Relaxed structures: Au4In3Sb

In Au4In3Sb, a fraction x of the In atoms was replaced by Sn. Every composition used one cell of 8 atoms with 3 of these sites, and the atoms and the lattice relaxed.

Au4In3Sb (Pmm2), relaxed in PBEsol (our DFT code) (doubtful: the k-mesh, or the interpolation on it, may be too coarse):
{"group": "Pmm2", "cell": {"a": 3.799, "b": 4.189, "c": 10.519}, "sites": [["Au", "1a", 0, 0, 0.9981], ["Au", "1b", 0, 0.5, 0.1856], ["Au", "1c", 0.5, 0, 0.5022], ["Au", "1d", 0.5, 0.5, 0.6831], ["In", "1a", 0, 0, 0.7325], ["In", "1b", 0, 0.5, 0.4492], ["In", "1c", 0.5, 0, 0.2382], ["Sb", "1d", 0.5, 0.5, 0.9479]]}

Au4In3Sb (Pmm2), relaxed in BLYP (VASP) (doubtful: the k-mesh, or the interpolation on it, may be too coarse):
{"group": "Pmm2", "cell": {"a": 4.185, "b": 4.192, "c": 11.394}, "sites": [["Au", "1a", 0, 0, 0.0163], ["Au", "1b", 0, 0.5, 0.5011], ["Au", "1c", 0.5, 0, 0.8081], ["Au", "1d", 0.5, 0.5, 0.3023], ["In", "1a", 0, 0, 0.2728], ["In", "1b", 0, 0.5, 0.7605], ["In", "1c", 0.5, 0, 0.552], ["Sb", "1d", 0.5, 0.5, 0.0501]]}

Au4In3Sb (Pmm2), relaxed in MS0 (VASP) (doubtful: the k-mesh, or the interpolation on it, may be too coarse):
{"group": "Pmm2", "cell": {"a": 3.855, "b": 4.108, "c": 10.501}, "sites": [["Au", "1a", 0, 0, 0.9954], ["Au", "1b", 0, 0.5, 0.1833], ["Au", "1c", 0.5, 0, 0.5043], ["Au", "1d", 0.5, 0.5, 0.6857], ["In", "1a", 0, 0, 0.7318], ["In", "1b", 0, 0.5, 0.4463], ["In", "1c", 0.5, 0, 0.2406], ["Sb", "1d", 0.5, 0.5, 0.9496]]}

Au4In3Sb (Pmm2), relaxed in r2SCAN+D3(BJ)-ATM (our DFT code) (doubtful: the k-mesh, or the interpolation on it, may be too coarse):
{"group": "Pmm2", "cell": {"a": 3.884, "b": 4.125, "c": 10.612}, "sites": [["Au", "1a", 0, 0, 0.994], ["Au", "1b", 0, 0.5, 0.188], ["Au", "1c", 0.5, 0, 0.5007], ["Au", "1d", 0.5, 0.5, 0.6867], ["In", "1a", 0, 0, 0.7311], ["In", "1b", 0, 0.5, 0.4495], ["In", "1c", 0.5, 0, 0.2383], ["Sb", "1d", 0.5, 0.5, 0.9486]]}

Au4In3Sb (Pmm2), relaxed in HSE06 (our DFT code) (doubtful: it relaxed to a cell whose proportions differ from the given one's by over 8%):
{"group": "Pmm2", "cell": {"a": 3.738, "b": 4.275, "c": 10.722}, "sites": [["Au", "1a", 0, 0, 0.9995], ["Au", "1b", 0, 0.5, 0.1843], ["Au", "1c", 0.5, 0, 0.5033], ["Au", "1d", 0.5, 0.5, 0.6822], ["In", "1a", 0, 0, 0.735], ["In", "1b", 0, 0.5, 0.447], ["In", "1c", 0.5, 0, 0.2403], ["Sb", "1d", 0.5, 0.5, 0.9453]]}

Au4In2SnSb (Pmm2), unstable to distortion according to a learned potential, relaxed in PBEsol (our DFT code) (doubtful: the k-mesh, or the interpolation on it, may be too coarse):
{"group": "Pmm2", "cell": {"a": 3.929, "b": 4.094, "c": 10.563}, "sites": [["Au", "1a", 0, 0, 0.9977], ["Au", "1b", 0, 0.5, 0.1864], ["Au", "1c", 0.5, 0, 0.4988], ["Au", "1d", 0.5, 0.5, 0.6859], ["In", "1b", 0, 0.5, 0.4484], ["In", "1c", 0.5, 0, 0.2366], ["Sb", "1d", 0.5, 0.5, 0.9512], ["Sn", "1a", 0, 0, 0.7319]]}

Au4In2SnSb (Pmm2), unstable to distortion according to a learned potential, relaxed in BLYP (VASP) (doubtful: the k-mesh, or the interpolation on it, may be too coarse):
{"group": "Pmm2", "cell": {"a": 4.178, "b": 4.19, "c": 11.443}, "sites": [["Au", "1a", 0, 0, 0.0169], ["Au", "1b", 0, 0.5, 0.5036], ["Au", "1c", 0.5, 0, 0.8081], ["Au", "1d", 0.5, 0.5, 0.3021], ["In", "1b", 0, 0.5, 0.761], ["In", "1c", 0.5, 0, 0.5522], ["Sb", "1d", 0.5, 0.5, 0.0486], ["Sn", "1a", 0, 0, 0.2705]]}

Au4In2SnSb (Pmm2), unstable to distortion according to a learned potential, relaxed in MS0 (VASP) (doubtful: the k-mesh, or the interpolation on it, may be too coarse):
{"group": "Pmm2", "cell": {"a": 3.939, "b": 4.06, "c": 10.505}, "sites": [["Au", "1a", 0, 0, 0.9945], ["Au", "1b", 0, 0.5, 0.1843], ["Au", "1c", 0.5, 0, 0.5011], ["Au", "1d", 0.5, 0.5, 0.6885], ["In", "1b", 0, 0.5, 0.4482], ["In", "1c", 0.5, 0, 0.2378], ["Sb", "1d", 0.5, 0.5, 0.9527], ["Sn", "1a", 0, 0, 0.7298]]}

Au4In2SnSb (Pmm2), unstable to distortion according to a learned potential, relaxed in r2SCAN+D3(BJ)-ATM (our DFT code) (doubtful: the k-mesh, or the interpolation on it, may be too coarse):
{"group": "Pmm2", "cell": {"a": 3.97, "b": 4.072, "c": 10.653}, "sites": [["Au", "1a", 0, 0, 0.9937], ["Au", "1b", 0, 0.5, 0.1878], ["Au", "1c", 0.5, 0, 0.4981], ["Au", "1d", 0.5, 0.5, 0.6891], ["In", "1b", 0, 0.5, 0.448], ["In", "1c", 0.5, 0, 0.2375], ["Sb", "1d", 0.5, 0.5, 0.952], ["Sn", "1a", 0, 0, 0.7306]]}

Au4In2SnSb (Pmm2), unstable to distortion according to a learned potential, relaxed in HSE06 (our DFT code) (doubtful: the k-mesh, or the interpolation on it, may be too coarse):
{"group": "Pmm2", "cell": {"a": 3.947, "b": 4.136, "c": 10.67}, "sites": [["Au", "1a", 0, 0, 0.9966], ["Au", "1b", 0, 0.5, 0.1844], ["Au", "1c", 0.5, 0, 0.5004], ["Au", "1d", 0.5, 0.5, 0.6866], ["In", "1b", 0, 0.5, 0.4466], ["In", "1c", 0.5, 0, 0.2381], ["Sb", "1d", 0.5, 0.5, 0.9505], ["Sn", "1a", 0, 0, 0.7336]]}

Au4InSn2Sb (Pmm2), unstable to distortion according to a learned potential, relaxed in PBEsol (our DFT code) (doubtful: the k-mesh, or the interpolation on it, may be too coarse):
{"group": "Pmm2", "cell": {"a": 3.935, "b": 4.07, "c": 10.685}, "sites": [["Au", "1a", 0, 0, 0.996], ["Au", "1b", 0, 0.5, 0.1889], ["Au", "1c", 0.5, 0, 0.4972], ["Au", "1d", 0.5, 0.5, 0.6858], ["In", "1b", 0, 0.5, 0.4513], ["Sb", "1d", 0.5, 0.5, 0.9481], ["Sn", "1a", 0, 0, 0.7319], ["Sn", "1c", 0.5, 0, 0.2376]]}

Au4InSn2Sb (Pmm2), unstable to distortion according to a learned potential, relaxed in r2SCAN+D3(BJ)-ATM (our DFT code) (doubtful: the k-mesh, or the interpolation on it, may be too coarse):
{"group": "Pmm2", "cell": {"a": 3.971, "b": 4.053, "c": 10.786}, "sites": [["Au", "1a", 0, 0, 0.9913], ["Au", "1b", 0, 0.5, 0.1917], ["Au", "1c", 0.5, 0, 0.4958], ["Au", "1d", 0.5, 0.5, 0.6888], ["In", "1b", 0, 0.5, 0.452], ["Sb", "1d", 0.5, 0.5, 0.9478], ["Sn", "1a", 0, 0, 0.7305], ["Sn", "1c", 0.5, 0, 0.2389]]}

Au4InSn2Sb (Pmm2), unstable to distortion according to a learned potential, relaxed in HSE06 (our DFT code) (doubtful: the k-mesh, or the interpolation on it, may be too coarse):
{"group": "Pmm2", "cell": {"a": 3.949, "b": 4.149, "c": 10.698}, "sites": [["Au", "1a", 0, 0, 0.9997], ["Au", "1b", 0, 0.5, 0.19], ["Au", "1c", 0.5, 0, 0.4967], ["Au", "1d", 0.5, 0.5, 0.6829], ["In", "1b", 0, 0.5, 0.4522], ["Sb", "1d", 0.5, 0.5, 0.9449], ["Sn", "1a", 0, 0, 0.735], ["Sn", "1c", 0.5, 0, 0.2355]]}

Au4Sn3Sb (Pmm2), unstable to distortion according to a learned potential, relaxed in PBEsol (our DFT code) (doubtful: the k-mesh, or the interpolation on it, may be too coarse):
{"group": "Pmm2", "cell": {"a": 4.006, "b": 4.029, "c": 10.732}, "sites": [["Au", "1a", 0, 0, 0.0042], ["Au", "1b", 0, 0.5, 0.504], ["Au", "1c", 0.5, 0, 0.8108], ["Au", "1d", 0.5, 0.5, 0.3119], ["Sb", "1d", 0.5, 0.5, 0.0517], ["Sn", "1a", 0, 0, 0.2651], ["Sn", "1b", 0, 0.5, 0.7648], ["Sn", "1c", 0.5, 0, 0.5505]]}

Au4Sn3Sb (Pmm2), unstable to distortion according to a learned potential, relaxed in MS0 (VASP) (doubtful: the k-mesh, or the interpolation on it, may be too coarse):
{"group": "Pmm2", "cell": {"a": 3.971, "b": 4.011, "c": 10.724}, "sites": [["Au", "1a", 0, 0, 0.0042], ["Au", "1b", 0, 0.5, 0.5049], ["Au", "1c", 0.5, 0, 0.8104], ["Au", "1d", 0.5, 0.5, 0.3126], ["Sb", "1d", 0.5, 0.5, 0.0532], ["Sn", "1a", 0, 0, 0.2635], ["Sn", "1b", 0, 0.5, 0.7632], ["Sn", "1c", 0.5, 0, 0.551]]}

Au4Sn3Sb (Pmm2), unstable to distortion according to a learned potential, relaxed in r2SCAN+D3(BJ)-ATM (our DFT code) (doubtful: the k-mesh, or the interpolation on it, may be too coarse):
{"group": "Pmm2", "cell": {"a": 3.998, "b": 4.056, "c": 10.833}, "sites": [["Au", "1a", 0, 0, 0.0082], ["Au", "1b", 0, 0.5, 0.506], ["Au", "1c", 0.5, 0, 0.8081], ["Au", "1d", 0.5, 0.5, 0.3088], ["Sb", "1d", 0.5, 0.5, 0.0514], ["Sn", "1a", 0, 0, 0.2661], ["Sn", "1b", 0, 0.5, 0.7641], ["Sn", "1c", 0.5, 0, 0.5505]]}

Au4Sn3Sb (Pmm2), unstable to distortion according to a learned potential, relaxed in HSE06 (our DFT code) (doubtful: the k-mesh, or the interpolation on it, may be too coarse):
{"group": "Pmm2", "cell": {"a": 4.002, "b": 4.048, "c": 10.957}, "sites": [["Au", "1a", 0, 0, 0.0033], ["Au", "1b", 0, 0.5, 0.5049], ["Au", "1c", 0.5, 0, 0.8096], ["Au", "1d", 0.5, 0.5, 0.3131], ["Sb", "1d", 0.5, 0.5, 0.0566], ["Sn", "1a", 0, 0, 0.2612], ["Sn", "1b", 0, 0.5, 0.7629], ["Sn", "1c", 0.5, 0, 0.5515]]}
